Relaxed structures from a DFT study of gaseous BH2(OH); name: hydroxyborane

They can include metastable forms and fragments. An ion may have rearranged or come apart. Learned potentials proposed many of the starting structures.

The neutral form of BH2(OH) (1 B, 3 H and 1 O atoms, singlet), relaxed in ωB97X-D3(BJ):
5
pbc="F F F"
B 0.061 -0.3 -0.294
H 0.467 -1.42 -0.4
H -0.352 0.332 -1.229
O 0.081 0.244 0.947
H -0.257 1.144 0.976

The cation of BH2(OH) (1 B, 3 H and 1 O atoms, charge +1, doublet), relaxed in ωB97X-D3(BJ):
5
pbc="F F F"
B 0.036 -0.125 -0.3
H 0.543 -1.299 -0.337
H -0.056 -0.091 -1.556
O -0.256 0.68 0.618
H -0.266 0.835 1.575
